Relaxed crystal structures

Lu6Co23 (Fm-3m), relaxed in r2SCAN:
{"group": "Fm-3m", "cell": {"a": 11.627}, "sites": [["Lu", "24e", 0.2107, 0, 0], ["Co", "4b", 0.5, 0.5, 0.5], ["Co", "24d", 0, 0.25, 0.25], ["Co", "32f", 0.3768, 0.3768, 0.3768], ["Co", "32f", 0.1757, 0.1757, 0.1757]]}

LuCo4Au (F-43m), relaxed in r2SCAN:
{"group": "F-43m", "cell": {"a": 6.925}, "sites": [["Lu", "4a", 0, 0, 0], ["Au", "4c", 0.25, 0.25, 0.25], ["Co", "16e", 0.626, 0.626, 0.626]]}

Lu3Co9In2 (Cmmm), relaxed in r2SCAN:
{"group": "Cmmm", "cell": {"a": 4.922, "b": 22.645, "c": 3.933}, "sites": [["Lu", "2a", 0, 0, 0], ["Lu", "4i", 0, 0.3189, 0], ["Co", "2c", 0.5, 0, 0.5], ["Co", "8q", 0.2485, 0.0938, 0.5], ["Co", "4i", 0, 0.4414, 0], ["Co", "4i", 0, 0.1204, 0], ["In", "4j", 0, 0.2055, 0.5]]}
